Relaxed structures from a DFT study of these cases:
- bis(ethylbenzene)molybdenum adsorbed on a full inhibitor layer of butanal (bound by butanal → C4H7O* + ½ H2; 5.9 per nm²) on bare Mo(110)
- the reaction Mo(PhEt)2 → C16H19Mo* + H* (by C-H scission; Mo(PhEt)2 = bis(ethylbenzene)molybdenum) at a full inhibitor layer of butanal (bound by butanal → C4H7O* + ½ H2; 5.9 per nm²) on bare Mo(110)
- the reaction [C4H7O]* + Mo(PhEt)2 → [C4H7O]Mo(PhEt)* + PhEt (Mo(PhEt)2 = bis(ethylbenzene)molybdenum) at a full inhibitor layer of butanal (bound by butanal → C4H7O* + ½ H2; 5.9 per nm²) on bare Mo(110)
- the reaction Mo(PhEt)2 → Mo(PhEt)* + PhEt* (Mo(PhEt)2 = bis(ethylbenzene)molybdenum) at a full inhibitor layer of butanal (bound by butanal → C4H7O* + ½ H2; 5.9 per nm²) on bare Mo(110)
- bis(ethylbenzene)molybdenum adsorbed on a full inhibitor layer of butanal (bound by butanal → C4H7O* + ½ H2; 5.9 per nm²), less one molecule per cell, on bare Mo(110)
- the reaction Mo(PhEt)2 → C16H19Mo* + H* (by C-H scission; Mo(PhEt)2 = bis(ethylbenzene)molybdenum) at a full inhibitor layer of butanal (bound by butanal → C4H7O* + ½ H2; 5.9 per nm²), less one molecule per cell, on bare Mo(110)
- the reaction [C4H7O]* + Mo(PhEt)2 → [C4H7O]Mo(PhEt)* + PhEt (Mo(PhEt)2 = bis(ethylbenzene)molybdenum) at a full inhibitor layer of butanal (bound by butanal → C4H7O* + ½ H2; 5.9 per nm²), less one molecule per cell, on bare Mo(110)
- the reaction Mo(PhEt)2 → Mo(PhEt)* + PhEt* (Mo(PhEt)2 = bis(ethylbenzene)molybdenum) at a full inhibitor layer of butanal (bound by butanal → C4H7O* + ½ H2; 5.9 per nm²), less one molecule per cell, on bare Mo(110)

They can include metastable forms and reference structures, such as a clean host or a free molecule. Learned potentials proposed many of the starting structures, and made any amorphous part.

A slab (C52H83Mo89O9), relaxed in r2SCAN+rVV10 with the first 44 atoms held:
233
Lattice="12.9631 0 0 -6.1003 11.8623 0 0 0 32.5" pbc="T T F"
Mo 6.482 0 6
Mo 9.15 0.539 6
Mo 11.819 1.078 6
Mo 1.525 1.618 6
Mo 4.194 2.157 6
Mo 6.863 2.696 6
Mo 9.532 3.235 6
Mo -0.762 3.774 6
Mo 1.906 4.314 6
Mo 4.575 4.853 6
Mo 7.244 5.392 6
Mo -3.05 5.931 6
Mo -0.381 6.47 6
Mo 2.288 7.01 6
Mo 4.957 7.549 6
Mo 7.625 8.088 6
Mo -2.669 8.627 6
Mo 0 9.166 6
Mo 2.669 9.706 6
Mo 5.338 10.245 6
Mo -4.957 10.784 6
Mo -2.288 11.323 6
Mo 0 0 8.223
Mo 2.669 0.539 8.223
Mo 5.338 1.078 8.223
Mo 8.007 1.618 8.223
Mo 10.676 2.157 8.223
Mo 0.381 2.696 8.223
Mo 3.05 3.235 8.223
Mo 5.719 3.774 8.223
Mo 8.388 4.314 8.223
Mo -1.906 4.853 8.223
Mo 0.763 5.392 8.223
Mo 3.431 5.931 8.223
Mo 6.1 6.47 8.223
Mo 8.769 7.01 8.223
Mo -1.525 7.549 8.223
Mo 1.144 8.088 8.223
Mo 3.813 8.627 8.223
Mo 6.482 9.166 8.223
Mo -3.813 9.706 8.223
Mo -1.144 10.245 8.223
Mo 1.525 10.784 8.223
Mo 4.194 11.323 8.223
Mo 11.816 1.068 10.45
Mo 1.517 1.593 10.415
Mo 4.181 2.161 10.431
Mo 9.546 3.234 10.383
Mo 1.899 4.3 10.45
Mo 2.287 7.028 10.43
Mo 7.627 8.09 10.446
Mo 0.003 9.186 10.413
Mo 5.319 10.238 10.44
Mo -4.961 10.767 10.402
Mo -2.294 11.328 10.449
Mo 9.131 0.522 10.491
Mo 6.86 2.686 10.508
Mo -0.754 3.772 10.472
Mo 4.6 4.854 10.495
Mo 7.252 5.396 10.493
Mo 9.91 5.919 10.472
Mo -0.377 6.46 10.5
Mo 4.965 7.545 10.486
Mo -2.665 8.612 10.474
Mo 2.674 9.721 10.461
Mo 0.372 11.861 10.472
Mo 2.671 0.524 12.543
Mo 10.639 2.184 12.534
Mo -0.042 0.092 12.563
Mo 7.964 1.737 12.61
Mo 2.971 3.137 12.551
Mo 3.412 5.894 12.574
Mo -1.448 7.616 12.588
Mo 1.159 8.009 12.643
Mo 6.51 9.138 12.597
Mo -3.809 9.705 12.622
Mo -1.17 10.183 12.63
Mo 5.254 1.047 12.736
Mo 0.395 2.688 12.703
Mo 5.57 3.796 12.71
Mo 8.466 4.272 12.652
Mo -1.974 4.761 12.709
Mo 0.815 5.413 12.678
Mo 6.301 6.544 12.731
Mo 8.753 7.02 12.71
Mo 3.796 8.586 12.663
Mo 1.541 10.708 12.668
Mo 4.244 11.368 12.748
O 7.104 0.456 14.021
O 3.844 4.303 14.06
O -2.406 6.458 14.115
O -0.216 4.323 14.23
O 3.811 7.165 14.226
O 10.527 0.945 14.303
O 6.227 5.107 14.282
O -4.004 8.549 14.32
O 3.025 10.565 14.296
C 11.725 0.284 14.523
C -0.06 1.167 14.549
C 2.588 7.774 14.52
H -0.448 10.455 14.544
C 7.546 4.787 14.611
C 1.402 6.932 14.624
C 7.757 9.155 14.6
C 5.933 0.675 14.747
H 6.818 2.851 14.734
C 7.794 3.35 14.682
C -1.064 11.419 14.656
H -0.464 2.16 14.796
H 1.706 5.878 14.767
C 6.592 8.309 14.75
H 6.916 7.269 14.907
H -4.47 11.826 15.054
H 2.692 8.552 15.272
H -5.115 10.007 15.275
H 5.57 11.37 15.286
H 1.792 1.654 15.44
C 3.826 4.302 15.429
H 7.954 5.452 15.372
C -2.725 6.341 15.437
H 4.656 9.06 15.423
C 1.087 0.816 15.475
C 0.193 4.156 15.528
H 0.102 8.383 15.522
H -2.82 10.514 15.511
H 6.062 1.288 15.638
H 8.806 1.731 15.643
H 4.034 2.263 15.572
H 9.747 3.183 15.598
H 1.266 3.985 15.626
C 3.017 10.871 15.611
H 9.876 5.351 15.689
H -0.419 6.732 15.708
C 0.458 7.368 15.729
C 8.728 2.814 15.751
C 5.602 8.723 15.838
C -2.079 11.276 15.773
H 3.478 0.351 15.881
H 3.731 5.295 15.853
H 1.031 10.388 16.047
H 3.963 11.224 15.996
C 3.924 3.183 16.14
H -2.255 8.274 16.055
H 5.023 6.706 16.304
H -1.675 4.285 16.449
C -2.614 7.296 16.356
H 6.015 9.586 16.377
C 1.982 10.729 16.44
C -0.612 4.139 16.59
C 5.334 7.603 16.837
C 0.717 0.522 16.926
H 6.942 11.502 17.02
C 1.09 7.306 17.118
H -0.949 9.959 17.107
C -1.451 10.931 17.125
C 8.238 3.145 17.159
H 1.921 8.008 17.218
H 7.203 2.812 17.297
H 1.474 6.303 17.313
H 0.18 1.366 17.358
H 8.26 4.221 17.35
H 6.226 7.353 17.415
H -0.713 11.681 17.418
H 1.613 0.341 17.529
H 4.543 7.88 17.54
C 3.932 3.097 17.63
H 8.087 8.079 17.715
C -2.95 7.089 17.794
H 9.944 0.427 17.92
H 4.87 2.615 17.942
H 8.851 2.65 17.918
H 9.632 6.072 17.946
H 0.355 7.543 17.894
H -2.216 10.896 17.905
C 2.052 11.057 17.899
H 3.144 2.403 17.955
H 0.84 3.504 18.026
C -0.141 3.991 18.003
H 4.546 5.137 18.026
H 7.473 0.032 18.11
H 2.811 4.88 18.152
H -3.561 9.122 18.238
C -3.963 8.11 18.311
H 4.141 10.586 18.276
C 3.784 4.428 18.352
H 0.004 4.986 18.444
H -2.036 7.168 18.397
C 3.437 11.409 18.426
H 11.615 2.237 18.489
H 1.647 10.215 18.475
C -1.144 3.238 18.874
H 10.869 3.778 18.898
H 6.629 4.835 18.852
H 3.887 4.304 19.431
H 8.737 7.916 19.354
H 3.398 11.628 19.495
H 5.822 1.735 19.668
H 8.872 4.199 19.73
C 6.997 5.284 19.766
H -0.787 3.144 19.902
H -0.129 11.13 19.996
H 5.205 6.464 20.111
H 7.437 1.301 20.202
C 8.273 4.929 20.262
H -1.726 5.896 20.261
C 6.389 1.339 20.516
C 6.189 6.202 20.481
C -0.21 11.795 20.857
H 4.234 2.887 21.19
H -1.256 11.821 21.168
C -1.74 6.015 21.346
C 8.769 5.481 21.475
H -1.925 7.07 21.563
C 6.255 2.281 21.679
H 10.348 4.08 21.735
H -0.75 5.757 21.727
C 6.675 6.773 21.682
H 0.369 11.364 21.677
C 5.044 2.99 21.903
Mo 6.76 4.497 21.898
C 10.143 5.129 21.97
C 7.956 6.417 22.169
H 6.061 7.472 22.237
H 8.232 1.881 22.471
C 7.302 2.415 22.631
C 4.889 3.834 23.03
H 10.167 5.222 23.059
H 8.316 6.841 23.101
H 3.965 4.38 23.174
C 7.154 3.254 23.761
C 5.949 3.975 23.959
H 7.971 3.361 24.465
H 5.841 4.629 24.815

A slab (C52H83Mo89O9), relaxed in r2SCAN+rVV10 with the first 44 atoms held:
233
Lattice="12.9631 0 0 -6.1003 11.8623 0 0 0 32.5" pbc="T T F"
Mo 6.482 0 6
Mo 9.15 0.539 6
Mo 11.819 1.078 6
Mo 1.525 1.618 6
Mo 4.194 2.157 6
Mo 6.863 2.696 6
Mo 9.532 3.235 6
Mo -0.762 3.774 6
Mo 1.906 4.314 6
Mo 4.575 4.853 6
Mo 7.244 5.392 6
Mo -3.05 5.931 6
Mo -0.381 6.47 6
Mo 2.288 7.01 6
Mo 4.957 7.549 6
Mo 7.625 8.088 6
Mo -2.669 8.627 6
Mo 0 9.166 6
Mo 2.669 9.706 6
Mo 5.338 10.245 6
Mo -4.957 10.784 6
Mo -2.288 11.323 6
Mo 0 0 8.223
Mo 2.669 0.539 8.223
Mo 5.338 1.078 8.223
Mo 8.007 1.618 8.223
Mo 10.676 2.157 8.223
Mo 0.381 2.696 8.223
Mo 3.05 3.235 8.223
Mo 5.719 3.774 8.223
Mo 8.388 4.314 8.223
Mo -1.906 4.853 8.223
Mo 0.763 5.392 8.223
Mo 3.431 5.931 8.223
Mo 6.1 6.47 8.223
Mo 8.769 7.01 8.223
Mo -1.525 7.549 8.223
Mo 1.144 8.088 8.223
Mo 3.813 8.627 8.223
Mo 6.482 9.166 8.223
Mo -3.813 9.706 8.223
Mo -1.144 10.245 8.223
Mo 1.525 10.784 8.223
Mo 4.194 11.323 8.223
Mo 1.517 1.593 10.416
Mo 4.181 2.161 10.431
Mo 9.545 3.234 10.384
Mo 2.287 7.027 10.43
Mo 7.627 8.09 10.446
Mo 0.003 9.186 10.412
Mo 5.319 10.238 10.44
Mo -4.961 10.767 10.401
Mo -2.294 11.328 10.449
Mo 9.13 0.521 10.491
Mo 11.816 1.068 10.45
Mo 6.86 2.686 10.508
Mo -0.755 3.771 10.472
Mo 1.898 4.299 10.45
Mo 4.599 4.853 10.496
Mo 7.251 5.396 10.494
Mo 9.91 5.919 10.472
Mo -0.378 6.46 10.5
Mo 4.965 7.544 10.486
Mo -2.665 8.612 10.474
Mo 2.674 9.72 10.46
Mo 0.372 11.861 10.471
Mo 2.67 0.524 12.544
Mo 10.638 2.184 12.534
Mo -0.043 0.092 12.564
Mo 7.964 1.736 12.609
Mo 2.97 3.137 12.553
Mo 3.411 5.89 12.575
Mo -1.449 7.616 12.587
Mo 1.159 8.008 12.643
Mo 6.51 9.139 12.596
Mo -3.81 9.705 12.623
Mo -1.17 10.183 12.629
Mo 5.253 1.046 12.736
Mo 0.393 2.688 12.704
Mo 5.567 3.796 12.712
Mo 8.465 4.272 12.652
Mo -1.975 4.76 12.709
Mo 0.814 5.412 12.679
Mo 6.301 6.544 12.732
Mo 8.752 7.02 12.71
Mo 3.795 8.584 12.663
Mo 1.541 10.706 12.666
Mo 4.244 11.367 12.747
O 7.105 0.454 14.018
O 3.844 4.298 14.067
O -2.41 6.459 14.114
O -0.219 4.324 14.233
O 3.809 7.163 14.227
O 10.524 0.944 14.303
O 6.225 5.108 14.282
O -4.003 8.549 14.321
O 3.023 10.565 14.293
C 11.723 0.284 14.524
C -0.063 1.169 14.549
C 2.586 7.772 14.52
H -0.452 10.454 14.543
C 7.543 4.784 14.612
C 1.399 6.931 14.623
C 7.759 9.157 14.598
C 5.935 0.673 14.746
H 6.809 2.85 14.729
C 7.787 3.347 14.68
C 6.592 8.311 14.744
C -1.065 11.419 14.654
H -0.469 2.161 14.794
H 1.702 5.876 14.768
H 6.917 7.271 14.904
H -4.473 11.831 15.064
H 2.691 8.549 15.273
H -5.114 10.007 15.274
H 5.568 11.371 15.287
H 1.786 1.66 15.446
C 3.819 4.307 15.436
H 7.951 5.447 15.375
C -2.732 6.335 15.435
H 4.651 9.053 15.411
C 1.082 0.821 15.48
C 0.182 4.157 15.533
H 0.095 8.384 15.511
H -2.824 10.52 15.506
H 6.067 1.282 15.639
H 8.796 1.722 15.637
H 4.092 2.276 15.606
H 9.737 3.174 15.602
H 1.255 3.988 15.638
C 3.014 10.864 15.609
C 8.717 2.805 15.749
H 9.865 5.344 15.678
H -0.427 6.734 15.697
C 0.45 7.369 15.722
C 5.599 8.727 15.828
C -2.082 11.28 15.769
H 3.478 0.358 15.874
H 3.691 5.3 15.851
H 1.028 10.376 16.043
H 3.959 11.217 15.997
H -2.258 8.261 16.073
C 3.95 3.199 16.161
H 5.05 6.704 16.308
H -1.693 4.279 16.436
C -2.62 7.281 16.363
H 6.006 9.597 16.361
C 1.978 10.716 16.438
C -0.632 4.135 16.588
C 5.342 7.611 16.834
C 0.706 0.529 16.931
H 6.941 11.502 17.024
C 1.073 7.311 17.115
H -0.957 9.961 17.104
C -1.457 10.934 17.122
C 8.223 3.129 17.157
H 1.913 8.001 17.215
H 7.187 2.797 17.291
H 1.44 6.304 17.322
H 0.155 1.369 17.356
H 8.244 4.204 17.352
H 6.236 7.384 17.42
H -0.718 11.681 17.416
H 1.599 0.363 17.54
H 4.542 7.882 17.53
C 3.945 3.134 17.653
C -2.954 7.057 17.799
H 8.115 8.11 17.763
H 9.934 0.403 17.929
H 8.833 2.631 17.915
H 9.595 6.051 17.934
H 0.337 7.565 17.885
H -2.224 10.9 17.899
C 2.052 11.022 17.901
H 3.191 2.401 17.976
H 4.904 2.712 17.989
H 0.798 3.488 18.042
C -0.178 3.985 18.007
H 4.427 5.214 18.028
H 2.71 4.85 18.129
H 1.365 11.848 18.132
C -3.925 8.102 18.345
H -3.489 9.101 18.28
H 4.146 10.56 18.261
C 3.705 4.463 18.353
H -0.027 4.979 18.449
H -2.032 7.091 18.397
C 3.437 11.376 18.426
H 11.556 2.243 18.478
H 1.655 10.165 18.463
H 6.561 5.028 18.717
C -1.197 3.241 18.868
H 10.822 3.791 18.885
H 3.801 4.365 19.434
H 8.784 7.902 19.388
H 3.403 11.583 19.497
H 8.72 4.226 19.676
C 6.91 5.423 19.664
H 7.047 1.511 19.898
H -0.849 3.141 19.898
H 5.183 6.703 19.965
C 8.14 4.973 20.206
H 4.795 2.439 20.427
H -1.83 5.854 20.355
C 6.131 6.369 20.37
H 1.259 11.008 20.7
C 7.221 1.303 20.959
H 8.295 1.422 21.129
H -0.367 11.588 21.072
C 0.693 11.733 21.287
C 5.201 2.78 21.374
C -1.877 5.909 21.444
C 8.615 5.466 21.45
C 6.589 6.865 21.616
H 10.129 3.99 21.694
H -2.033 6.955 21.717
C 6.475 2.311 21.786
H 3.509 4.066 21.828
Mo 6.529 4.59 21.752
H -0.911 5.592 21.842
C 9.953 5.031 21.979
C 7.827 6.421 22.145
C 4.472 3.703 22.166
H 5.993 7.583 22.166
H 0.851 11.515 22.345
C 6.999 2.772 23.024
H 9.937 5.064 23.072
H 8.172 6.797 23.102
H 7.979 2.434 23.344
C 5.007 4.156 23.398
C 6.271 3.687 23.827
H 4.459 4.87 23.999
H 6.694 4.043 24.759

A slab (C36H63Mo88O9), relaxed in r2SCAN+rVV10 with the first 44 atoms held:
196
Lattice="12.9631 0 0 -6.1003 11.8623 0 0 0 27.5" pbc="T T F"
Mo 6.482 0 6
Mo 9.15 0.539 6
Mo 11.819 1.078 6
Mo 1.525 1.618 6
Mo 4.194 2.157 6
Mo 6.863 2.696 6
Mo 9.532 3.235 6
Mo -0.762 3.774 6
Mo 1.906 4.314 6
Mo 4.575 4.853 6
Mo 7.244 5.392 6
Mo -3.05 5.931 6
Mo -0.381 6.47 6
Mo 2.288 7.01 6
Mo 4.957 7.549 6
Mo 7.625 8.088 6
Mo -2.669 8.627 6
Mo 0 9.166 6
Mo 2.669 9.706 6
Mo 5.338 10.245 6
Mo -4.957 10.784 6
Mo -2.288 11.323 6
Mo 0 0 8.223
Mo 2.669 0.539 8.223
Mo 5.338 1.078 8.223
Mo 8.007 1.618 8.223
Mo 10.676 2.157 8.223
Mo 0.381 2.696 8.223
Mo 3.05 3.235 8.223
Mo 5.719 3.774 8.223
Mo 8.388 4.314 8.223
Mo -1.906 4.853 8.223
Mo 0.763 5.392 8.223
Mo 3.431 5.931 8.223
Mo 6.1 6.47 8.223
Mo 8.769 7.01 8.223
Mo -1.525 7.549 8.223
Mo 1.144 8.088 8.223
Mo 3.813 8.627 8.223
Mo 6.482 9.166 8.223
Mo -3.813 9.706 8.223
Mo -1.144 10.245 8.223
Mo 1.525 10.784 8.223
Mo 4.194 11.323 8.223
Mo 11.819 1.066 10.446
Mo 1.51 1.597 10.404
Mo 4.176 2.191 10.397
Mo 9.531 3.222 10.404
Mo 7.644 8.096 10.431
Mo 0.002 9.193 10.415
Mo 5.326 10.222 10.45
Mo -4.953 10.76 10.4
Mo -2.306 11.323 10.447
Mo 9.133 0.524 10.485
Mo 6.873 2.699 10.497
Mo -0.766 3.766 10.476
Mo 1.89 4.313 10.473
Mo 4.596 4.866 10.485
Mo 7.242 5.394 10.49
Mo 9.906 5.913 10.472
Mo -0.388 6.454 10.498
Mo 2.298 7.018 10.451
Mo 4.962 7.543 10.482
Mo -2.629 8.635 10.499
Mo 2.686 9.707 10.46
Mo 0.373 11.85 10.465
Mo 2.667 0.563 12.54
Mo 5.215 1.128 12.538
Mo 10.635 2.156 12.532
Mo 2.938 3.175 12.546
Mo -0.022 0.072 12.552
Mo 3.449 5.961 12.639
Mo 8.823 6.972 12.6
Mo -1.476 7.618 12.622
Mo 1.114 8.007 12.583
Mo 6.622 9.067 12.583
Mo 1.549 10.749 12.627
Mo 7.902 1.653 12.686
Mo 0.386 2.676 12.718
Mo 5.561 3.837 12.653
Mo 8.448 4.202 12.68
Mo -1.977 4.747 12.725
Mo 0.767 5.388 12.684
Mo 6.283 6.524 12.681
Mo 3.797 8.603 12.729
Mo -3.769 9.771 12.735
Mo 4.29 11.34 12.713
Mo -1.078 10.272 12.772
O 3.877 4.236 14.087
O -2.533 6.464 14.105
O 7.316 0.238 14.231
O -0.277 4.266 14.245
O 6.282 5.066 14.237
O 10.534 0.926 14.288
O 3.36 10.254 14.268
C -0.159 11.829 14.317
O 3.588 7.302 14.351
C 11.714 0.235 14.524
C 2.298 7.798 14.518
C 7.702 9.365 14.533
H 5.357 0.907 14.612
C -0.025 1.052 14.563
C 7.557 4.669 14.624
H 1.635 5.842 14.65
C 1.201 6.865 14.575
C 7.143 7.987 14.601
H 6.793 2.712 14.715
C 7.767 3.228 14.698
O -3.899 9.511 14.677
H -0.378 2.075 14.76
H 7.993 7.303 14.773
C -0.61 10.639 15.002
H 7.138 10.106 15.099
H 2.242 8.62 15.214
H -4.352 11.802 15.164
H 0.23 10.025 15.336
H 5.493 11.32 15.28
C 3.959 3.919 15.415
H 7.99 5.302 15.399
C 0.188 4.096 15.523
C -2.728 6.237 15.454
H -0.348 8.06 15.468
C 1.066 0.692 15.573
H 4.176 2.863 15.584
H 1.259 4.269 15.617
H 5.398 8.635 15.568
C 3.281 10.617 15.584
H 1.667 1.597 15.718
H 9.057 1.798 15.699
H 10.254 5.181 15.694
H -0.526 6.353 15.707
H 5.592 6.904 15.673
C 0.211 7.145 15.687
C 6.134 7.849 15.729
H -2.421 11.515 15.727
H 2.979 11.647 15.711
C 8.619 2.78 15.871
H 9.463 3.465 15.982
H -2.897 8.217 15.991
C -1.649 10.828 16.083
H 3.618 5.833 16.17
H -2.164 9.894 16.294
C 3.811 4.791 16.411
C -2.89 7.197 16.356
H -1.554 3.432 16.512
H 3.805 8.792 16.483
C -0.5 3.686 16.59
C 3.523 9.826 16.634
C 0.55 0.192 16.925
H 7.061 11.022 16.872
H 7.022 1.975 17.081
C 7.768 2.771 17.138
C 0.857 7.241 17.069
C 6.767 8.01 17.106
H 1.577 8.059 17.125
H 7.433 8.876 17.141
H 5.555 0.473 17.197
H 7.228 3.713 17.248
H -0.291 0.796 17.272
H 1.379 6.313 17.322
H 7.357 7.132 17.367
C -1.019 11.366 17.369
H 1.34 0.227 17.68
H -0.248 10.684 17.74
H 9.907 0.539 17.77
H 1.245 3.806 17.765
C 3.969 4.415 17.849
C -3.003 6.978 17.833
H 0.1 7.42 17.836
H 8.205 0.093 17.853
H 4.274 3.366 17.925
C 0.2 3.521 17.906
H 10.083 4.808 17.877
H 8.442 5.435 17.863
H 6.004 8.137 17.879
H 8.365 2.608 18.038
H 5.942 5.298 18.081
C 3.46 10.28 18.059
H 0.216 2.467 18.195
H -1.767 11.492 18.156
C 9.447 5.609 18.251
H -2.02 7.154 18.289
H -3.649 7.755 18.251
C 3.091 11.739 18.265
H 3.008 4.497 18.373
H 4.435 10.078 18.524
C 4.967 5.318 18.57
H 4.619 6.354 18.56
H 2.752 9.642 18.606
H -0.504 5.37 18.817
C -0.404 4.313 19.065
H 9.176 0.129 19.326
H -1.393 3.934 19.328
H 9.41 5.519 19.338
H 5.096 5.015 19.611
H 0.228 4.228 19.952

A slab (C52H83Mo89O9), relaxed in r2SCAN+rVV10 with the first 44 atoms held:
233
Lattice="12.9631 0 0 -6.1003 11.8623 0 0 0 32.5" pbc="T T F"
Mo 6.482 0 6
Mo 9.15 0.539 6
Mo 11.819 1.078 6
Mo 1.525 1.618 6
Mo 4.194 2.157 6
Mo 6.863 2.696 6
Mo 9.532 3.235 6
Mo -0.762 3.774 6
Mo 1.906 4.314 6
Mo 4.575 4.853 6
Mo 7.244 5.392 6
Mo -3.05 5.931 6
Mo -0.381 6.47 6
Mo 2.288 7.01 6
Mo 4.957 7.549 6
Mo 7.625 8.088 6
Mo -2.669 8.627 6
Mo 0 9.166 6
Mo 2.669 9.706 6
Mo 5.338 10.245 6
Mo -4.957 10.784 6
Mo -2.288 11.323 6
Mo 0 0 8.223
Mo 2.669 0.539 8.223
Mo 5.338 1.078 8.223
Mo 8.007 1.618 8.223
Mo 10.676 2.157 8.223
Mo 0.381 2.696 8.223
Mo 3.05 3.235 8.223
Mo 5.719 3.774 8.223
Mo 8.388 4.314 8.223
Mo -1.906 4.853 8.223
Mo 0.763 5.392 8.223
Mo 3.431 5.931 8.223
Mo 6.1 6.47 8.223
Mo 8.769 7.01 8.223
Mo -1.525 7.549 8.223
Mo 1.144 8.088 8.223
Mo 3.813 8.627 8.223
Mo 6.482 9.166 8.223
Mo -3.813 9.706 8.223
Mo -1.144 10.245 8.223
Mo 1.525 10.784 8.223
Mo 4.194 11.323 8.223
Mo 4.158 2.155 10.446
Mo 9.555 3.232 10.375
Mo -0.737 3.783 10.449
Mo 1.879 4.284 10.442
Mo 2.283 7.006 10.425
Mo 7.636 8.108 10.448
Mo 0.005 9.191 10.432
Mo 5.336 10.25 10.418
Mo 6.466 0 10.476
Mo 9.117 0.515 10.497
Mo 11.827 1.055 10.475
Mo 1.5 1.588 10.452
Mo 6.879 2.695 10.49
Mo 4.601 4.841 10.482
Mo 7.249 5.417 10.48
Mo -3.048 5.925 10.465
Mo -0.367 6.469 10.481
Mo 4.96 7.545 10.464
Mo -2.669 8.626 10.481
Mo 2.665 9.714 10.451
Mo -4.942 10.799 10.462
Mo -2.312 11.335 10.453
Mo 10.646 2.255 12.449
Mo 3.391 5.768 12.547
Mo -1.438 7.575 12.539
Mo 5.354 1.028 12.63
Mo 7.958 1.779 12.647
Mo 2.964 3.124 12.61
Mo 8.448 4.285 12.604
Mo -1.958 4.79 12.619
Mo 3.858 8.602 12.581
Mo 6.51 9.173 12.587
Mo -3.771 9.716 12.635
Mo 12.833 0.138 12.743
Mo 5.637 3.817 12.653
Mo 0.819 5.361 12.696
Mo 6.268 6.598 12.721
Mo 8.759 7.026 12.738
Mo 1.214 7.93 12.66
Mo -1.088 10.162 12.659
Mo 1.547 10.654 12.712
Mo 4.215 11.258 12.706
Mo 2.718 0.484 12.778
Mo 0.374 2.693 12.771
H 3.81 1.722 13.69
O 6.98 0.487 14.014
O 10.043 1.04 14.039
O -2.476 6.476 14.049
O 3.977 4.255 14.102
O 4.002 7.059 14.059
O 6.338 5.112 14.214
O -0.063 4.291 14.342
O -4.024 8.579 14.341
C 11.239 0.383 14.449
C 2.796 7.716 14.388
O 2.958 10.553 14.393
C -0.306 11.726 14.487
C 7.657 4.864 14.566
C 7.709 9.175 14.57
C -0.071 10.287 14.614
C -0.596 1.289 14.73
H -1.009 2.312 14.706
C 8.011 3.466 14.742
H 1.881 5.851 14.726
C 1.608 6.92 14.706
C 6.587 8.275 14.712
H 7.126 2.843 14.917
H 6.953 7.256 14.907
H -2.08 9.541 15.014
H 0.929 10.068 14.985
C -3.548 11.742 15.02
H -4.63 11.799 15.02
H 2.988 8.53 15.074
H -0.81 8.394 15.22
H 7.764 10.022 15.246
H -3.312 10.701 15.222
H 5.329 0.438 15.285
H 8.079 5.594 15.255
H 4.943 11.541 15.255
C 4.115 4.488 15.445
C -2.223 6.403 15.39
C -1.06 9.44 15.384
H 4.998 9.526 15.446
H 9.979 3.835 15.52
H 1.559 3.981 15.585
C 0.482 4.167 15.585
H -1.237 6.001 15.576
C 2.767 11.07 15.639
H 8.531 0.238 15.669
H 3.818 5.49 15.729
H 9.422 2.203 15.762
C 9.095 3.241 15.779
C 5.566 8.655 15.771
H 4.86 7.832 15.854
H 4.987 2.671 15.95
H 2.795 1.765 16.055
C 1.114 7.339 16.094
H 1.034 8.424 16.104
C 3.045 0.712 16.214
C -0.105 1.035 16.158
H 8.956 7.174 16.194
H 0.251 0.008 16.258
H 4.132 0.701 16.299
C 4.655 3.638 16.313
H 0.128 6.948 16.336
H 0.74 1.679 16.382
C -3.036 6.735 16.391
C -0.196 4.217 16.734
H -1.272 4.344 16.718
H 3.29 9.349 16.713
C 2.946 10.373 16.767
C -1.035 9.749 16.875
H 3.092 7.328 16.99
H 10.961 0.496 17.063
C 6.168 8.922 17.148
H -1.338 10.771 17.091
C 11.768 1.213 17.214
H 11.333 2.213 17.187
C 8.603 3.615 17.175
H 8.367 4.677 17.24
C 2.09 6.949 17.201
H 6.704 9.869 17.184
H 6.315 5.581 17.298
H 2.164 5.868 17.314
H -0.024 9.618 17.272
H -3.783 10.057 17.329
H 7.696 3.059 17.421
H 6.868 8.131 17.431
H -1.71 9.091 17.423
C 2.497 0.336 17.599
H 7.352 0.554 17.712
H 4.717 6.16 17.747
H 9.008 1.146 17.779
C 4.917 3.989 17.753
C -2.646 6.511 17.827
H 9.349 3.387 17.942
H 1.545 4.049 17.918
H 5.386 8.962 17.913
H -2.563 5.44 18.024
C 5.468 5.4 17.962
H -1.65 6.92 18.021
C -3.983 10.893 17.991
C 0.462 3.994 18.056
C 8.309 0.45 18.236
H 12.179 1.035 18.211
H 5.629 3.262 18.151
H 1.779 7.373 18.162
C 2.738 10.894 18.15
H 2.602 2.374 18.27
H 0.257 2.972 18.382
H 4.016 3.866 18.368
C 2.259 1.382 18.526
H 8.31 6.737 18.606
H -3.657 8.194 18.734
H 2.072 10.203 18.686
H 3.691 10.832 18.695
C -3.644 7.106 18.807
H 0.177 5.979 18.923
H 5.795 5.544 18.994
H 0.117 11.006 19.044
C 0.042 4.93 19.187
C -4.705 10.666 19.195
H 8.162 0.753 19.273
H -0.599 8.638 19.309
H 7.932 9.664 19.447
H -1.008 4.784 19.45
H 5.865 1.544 19.612
C 1.522 1.181 19.721
H -3.394 6.842 19.836
Mo -2.781 11.719 19.823
C -0.527 11.272 19.87
C -5.034 11.744 20.047
H 0.637 4.729 20.081
C 5.374 0.771 20.191
H 1.318 2.015 20.383
C -0.81 8.798 20.369
H -1.661 8.163 20.625
C -1.171 10.237 20.599
H 1.276 9.008 20.943
H 0.672 7.348 21.031
H -5.594 11.573 20.959
C 0.41 8.394 21.201
C 4.508 1.125 21.254
H 4.333 2.166 21.496
C -2.03 10.605 21.666
C 3.86 0.102 21.996
H -2.546 9.829 22.223
H 0.216 8.529 22.267
H 3.177 0.365 22.794
